Relaxed structures: R-3c Ti2O3(01-12) on P6/mmm SrAg5(11-21)

2 cells of Ti2O3(01-12) on 1 of SrAg5(11-21), with [2-201] along [1-213]; the film is strained by −1.5% and −3.1% in the plane and +2.1% along its normal. The learned potential PET-MAD placed the film on the substrate, for up to three pairs of terminations. DFT then relaxed up to 6 Å on each side of the interface, with the rest of the substrate held and the rest of the film rigid, and the same atoms of each slab alone.

The interface (25 Ag, 48 O, 5 Sr and 32 Ti atoms), relaxed in r2SCAN+rVV10:
110
Lattice="7.2896 0 0 -0.6115 7.264 0 0 0 40.32" pbc="T T F"
Ag 0.46 6.276 6.999
Ag 3.197 0.409 7.903
Ag 0.651 1.592 7.893
Ag 6.536 4.04 7.902
Sr 2.824 4.104 7.929
Ag 5.145 6.479 7.894
Ag 5.384 1.748 9.059
Ag 2.873 1.853 10.3
Ag 0.322 3.024 10.293
Ag 5.075 4.246 10.301
Sr 0.039 6.669 10.285
Ag 3.69 6.688 10.294
Ag 2.531 4.372 11.484
Ag 1.419 2.046 12.683
Sr 5.064 2.046 12.683
Ag 0 4.468 12.683
Ag 4.758 5.678 12.683
Ag 2.226 6.889 12.683
Ag -0.329 6.997 13.905
Ag 2.536 1.03 15.033
Ag -0.005 2.311 15.031
Ag 5.848 4.696 15.118
Ag 4.406 7.072 15.133
Sr 2.146 4.756 15.213
Ag 4.694 2.385 16.25
Ag 2.144 2.363 17.372
Sr 7.115 0.202 17.532
Ag 2.82 7.131 17.526
Ag 6.932 3.51 17.556
Ag 4.455 4.877 17.576
O 5.833 1.075 19.55
O 6.669 6.01 19.594
O 3.3 2.284 19.655
O 1.923 4.752 19.651
Ti 5.079 2.846 19.873
Ti 1.488 2.982 19.991
Ti 1.222 6.48 20.008
Ti 4.8 6.516 20.049
O 1.2 1.017 20.701
O 6.971 3.311 20.731
O 4.542 4.596 20.771
O 3.035 6.948 20.84
Ti 6.683 1.402 21.413
Ti 6.417 5.075 21.424
Ti 3.067 1.447 21.486
Ti 2.754 5.025 21.49
O 4.868 2.103 21.905
O 5.578 6.83 21.95
O 2.215 3.197 21.956
O 0.91 5.729 21.958
O 2.557 0.844 23.346
O -0.068 1.942 23.329
O 5.909 4.48 23.331
O 3.279 5.595 23.363
Ti 1.713 2.622 23.79
Ti 5.391 2.645 23.765
Ti 1.424 6.273 23.794
Ti 5.07 6.254 23.789
O 5.098 0.744 24.517
O 3.596 3.065 24.519
O 1.15 4.372 24.531
O -0.358 6.702 24.533
Ti 3.31 1.179 25.254
Ti 6.958 1.187 25.254
Ti 3.008 4.819 25.254
Ti 6.649 4.811 25.254
O 1.463 1.849 25.707
O 6.13 2.964 25.708
O 4.802 5.481 25.707
O 2.179 6.596 25.708
O 6.481 0.587 27.115
O 3.851 1.702 27.112
O 2.53 4.219 27.115
O -0.1 5.333 27.112
Ti 2.002 2.372 27.567
Ti 5.644 2.363 27.569
Ti 1.693 5.995 27.569
Ti 5.341 6.004 27.567
O 1.716 0.493 28.307
O 0.205 2.826 28.307
O 5.055 4.125 28.307
O 3.544 6.458 28.307
Ti 7.197 0.899 29.015
Ti 3.605 0.957 29.014
Ti 3.246 4.531 29.015
Ti -0.346 4.589 29.014
O 5.386 1.617 29.504
O 2.739 2.702 29.499
O 1.435 5.249 29.504
O 6.079 6.334 29.499
O 0.521 1.393 30.849
O 3.86 5.025 30.849
O 3.175 0.31 30.852
O 6.515 3.942 30.852
Ti 2.321 2.054 31.421
Ti 6.002 2.091 31.417
Ti 2.051 5.723 31.417
Ti 5.66 5.686 31.421
O 5.772 0.175 32.158
O 4.214 2.448 32.152
O 1.822 3.807 32.158
O 0.263 6.08 32.152
Ti 3.879 0.391 32.7
Ti 0.508 0.682 32.703
Ti -0.072 4.023 32.7
Ti 3.847 4.314 32.703
O 2.248 1.144 33.293
O 6.908 2.247 33.28
O 5.587 4.776 33.293
O 2.958 5.879 33.28

The slab of P6/mmm SrAg5(11-21) alone (25 Ag and 5 Sr atoms), relaxed in r2SCAN+rVV10:
30
Lattice="7.2896 0 0 -0.6115 7.264 0 0 0 24" pbc="T T F"
Ag 0.46 6.276 6.759
Ag 3.197 0.409 7.663
Ag 0.651 1.592 7.652
Ag 6.536 4.04 7.662
Sr 2.824 4.104 7.688
Ag 5.145 6.479 7.653
Ag 5.384 1.748 8.819
Sr 0.039 6.669 10.045
Ag 2.873 1.853 10.06
Ag 0.322 3.024 10.052
Ag 5.075 4.246 10.061
Ag 3.69 6.688 10.054
Ag 2.531 4.372 11.243
Ag 1.419 2.046 12.442
Sr 5.064 2.046 12.442
Ag 0 4.468 12.442
Ag 4.758 5.678 12.442
Ag 2.226 6.889 12.442
Ag -0.286 6.964 13.667
Ag 2.515 1.07 14.848
Ag -0.05 2.225 14.829
Sr 2.199 4.68 14.847
Ag 5.821 4.667 14.848
Ag 4.456 7.126 14.829
Ag 4.746 2.338 16.078
Ag -0.289 3.706 17.179
Sr -0.568 7.222 17.198
Ag 2.96 7.24 17.18
Ag 2.21 2.534 17.264
Ag 4.337 4.848 17.264

The strained slab of R-3c Ti2O3(01-12) alone (48 O and 32 Ti atoms), relaxed in r2SCAN+rVV10:
80
Lattice="7.2896 0 0 -0.6115 7.264 0 0 0 26.88" pbc="T T F"
O 5.893 1.154 6.596
O 3.291 2.288 6.595
O 1.943 4.786 6.596
O 6.63 5.92 6.595
Ti 5.033 2.777 7.137
Ti 1.602 3.009 7.137
Ti 1.082 6.409 7.137
Ti 4.941 6.641 7.137
O 1.228 0.999 7.675
O 7.005 3.318 7.675
O 4.567 4.631 7.676
O 3.054 6.95 7.674
Ti 3.085 1.413 8.449
Ti 6.424 5.045 8.45
Ti 6.749 1.435 8.451
Ti 2.798 5.067 8.451
O 4.904 2.056 8.979
O 2.31 3.199 8.978
O 0.953 5.688 8.979
O 5.649 6.831 8.978
O 2.614 0.835 10.358
O -0.005 1.953 10.358
O 5.953 4.467 10.358
O 3.334 5.585 10.358
Ti 1.785 2.603 10.835
Ti 5.453 2.631 10.835
Ti 5.124 6.234 10.835
Ti 1.502 6.263 10.835
O 3.656 3.059 11.55
O -0.295 6.691 11.55
O 5.158 0.726 11.551
O 1.207 4.358 11.551
Ti 3.369 1.168 12.279
Ti 7.017 1.177 12.279
Ti 3.066 4.809 12.279
Ti 6.708 4.8 12.279
O 1.522 1.838 12.732
O 6.189 2.953 12.733
O 4.861 5.471 12.732
O 2.238 6.585 12.733
O 6.539 0.576 14.14
O 3.909 1.691 14.137
O 2.589 4.208 14.14
O -0.041 5.323 14.137
Ti 2.061 2.362 14.592
Ti 5.702 2.352 14.595
Ti 1.752 5.984 14.595
Ti 5.4 5.994 14.592
O 1.774 0.483 15.333
O 0.264 2.815 15.332
O 5.114 4.115 15.333
O 3.603 6.447 15.332
Ti -0.034 0.888 16.04
Ti 3.664 0.946 16.04
Ti 3.305 4.52 16.04
Ti -0.287 4.578 16.04
O 5.444 1.607 16.53
O 2.798 2.692 16.524
O 1.494 5.239 16.53
O 6.137 6.324 16.524
O 3.234 0.299 17.878
O 0.58 1.382 17.875
O 6.573 3.931 17.878
O 3.919 5.014 17.875
Ti 2.38 2.043 18.446
Ti 6.061 2.081 18.443
Ti 2.11 5.713 18.443
Ti 5.718 5.675 18.446
O 5.831 0.165 19.183
O 4.273 2.437 19.177
O 1.881 3.796 19.183
O 0.322 6.069 19.177
Ti 3.937 0.38 19.726
Ti 0.567 0.672 19.728
Ti -0.013 4.012 19.726
Ti 3.906 4.304 19.728
O 2.306 1.134 20.319
O 6.967 2.237 20.305
O 5.645 4.766 20.319
O 3.016 5.869 20.305

The interface (25 Ag, 48 O, 5 Sr and 32 Ti atoms), relaxed in r2SCAN+rVV10:
110
Lattice="7.2896 0 0 -0.6115 7.264 0 0 0 40.32" pbc="T T F"
Ag 0.762 3.921 7.323
Ag 2.831 6.175 7.323
Ag 2.122 1.526 7.375
Sr 5.647 1.509 7.422
Ag 5.332 5.024 7.375
Ag 0.314 6.411 8.49
Ag 3.176 0.422 9.705
Ag 0.634 1.624 9.748
Sr 2.864 4.07 9.742
Ag 6.523 4.063 9.706
Ag 5.114 6.496 9.75
Ag 5.368 1.765 10.914
Ag 2.838 1.859 12.118
Ag 0.306 3.07 12.118
Ag 5.064 4.28 12.118
Sr 0 6.702 12.118
Ag 3.645 6.702 12.118
Ag 2.512 4.378 13.329
Sr 5.164 2.014 14.411
Ag -0.042 4.485 14.52
Ag 4.745 5.692 14.485
Ag 2.19 6.949 14.504
Ag 1.382 2.054 14.593
Ag -0.426 6.994 15.756
Sr 2.096 4.686 16.899
Ag 4.28 6.948 16.896
Ag 5.801 4.634 16.982
Ag 0.012 2.246 17.105
Ag 2.293 0.675 17.186
Ag 4.485 2.362 17.343
O 1.996 4.411 19.304
O 6.746 5.593 19.271
O 5.936 0.779 19.366
O 3.4 1.992 19.425
Ti 0.454 0.15 19.516
Ti 4.1 0.218 19.644
Ti 0.172 3.841 19.689
Ti 3.807 3.798 19.823
O 0.738 2.058 20.433
O 4.095 5.731 20.449
O 1.61 7.033 20.449
O 5.62 3.402 20.507
Ti 2.513 1.646 21.186
Ti 6.163 1.615 21.184
Ti 2.211 5.291 21.153
Ti 5.901 5.334 21.162
O 0.433 4.601 21.632
O 6.421 7.149 21.64
O 4.37 0.971 21.657
O 3.024 3.504 21.682
O 5.353 4.765 23.048
O 2.729 5.865 23.045
O 2.015 1.119 23.069
O 6.684 2.231 23.05
Ti 0.226 0.448 23.498
Ti 3.859 0.43 23.501
Ti -0.096 4.069 23.488
Ti 3.563 4.089 23.509
O 5.647 0.01 24.241
O 4.146 2.335 24.233
O 1.693 3.641 24.242
O 0.193 5.965 24.231
Ti 2.286 1.895 24.964
Ti 5.939 1.898 24.964
Ti 1.988 5.53 24.964
Ti 5.625 5.527 24.964
O 3.109 0.11 25.417
O 0.489 1.222 25.418
O 6.448 3.742 25.417
O 3.828 4.854 25.418
O 5.381 1.372 26.825
O 2.761 2.477 26.822
O 1.43 5.004 26.825
O 6.1 6.109 26.822
Ti 3.585 0.691 27.277
Ti 7.22 0.687 27.279
Ti 3.27 4.319 27.279
Ti 6.924 4.323 27.277
O 1.736 0.248 28.018
O 0.237 2.57 28.017
O 5.076 3.88 28.018
O 3.576 6.202 28.017
Ti 5.631 2.112 28.725
Ti 2.04 2.17 28.724
Ti 1.681 5.744 28.725
Ti 5.379 5.802 28.724
O 6.499 0.368 29.214
O 3.852 1.454 29.209
O 2.549 4 29.214
O -0.099 5.086 29.209
O 1.431 1.687 30.563
O 6.072 2.765 30.559
O 4.77 5.319 30.563
O 2.121 6.397 30.559
Ti 3.241 0.982 31.131
Ti 6.92 1.022 31.128
Ti 6.58 4.614 31.131
Ti 2.969 4.654 31.128
O 5.03 0.632 31.868
O 3.475 2.901 31.862
O 1.079 4.264 31.868
O -0.476 6.533 31.862
Ti 1.453 2.395 32.41
Ti 5.365 2.692 32.413
Ti 4.792 6.027 32.41
Ti 1.415 6.324 32.413
O 2.341 0.833 33.004
O 6.999 1.938 32.99
O 5.68 4.465 33.004
O 3.049 5.569 32.99

The slab of P6/mmm SrAg5(11-21) alone (25 Ag and 5 Sr atoms), relaxed in r2SCAN+rVV10:
30
Lattice="7.2896 0 0 -0.6115 7.264 0 0 0 24" pbc="T T F"
Ag 2.122 1.526 6.812
Ag 0.762 3.921 6.761
Ag 5.332 5.024 6.813
Ag 2.831 6.175 6.761
Sr 5.647 1.509 6.86
Ag 0.314 6.411 7.927
Ag 3.176 0.422 9.143
Ag 6.523 4.063 9.143
Ag 0.634 1.624 9.186
Sr 2.864 4.07 9.18
Ag 5.114 6.496 9.187
Ag 5.368 1.765 10.352
Ag 2.838 1.859 11.556
Ag 0.306 3.07 11.556
Ag 5.064 4.28 11.556
Sr 0 6.702 11.556
Ag 3.645 6.702 11.556
Ag 2.538 4.369 12.776
Ag 1.35 2.044 13.934
Ag 4.754 5.747 13.934
Sr 5.028 2.08 14.028
Ag -0.002 4.503 13.955
Ag 2.191 6.889 13.955
Ag -0.343 7.017 15.2
Ag 2.489 1.09 16.319
Ag 5.8 4.692 16.319
Ag -0.049 2.296 16.374
Sr 2.239 4.643 16.398
Ag 4.386 7.12 16.373
Ag 4.631 2.444 17.277
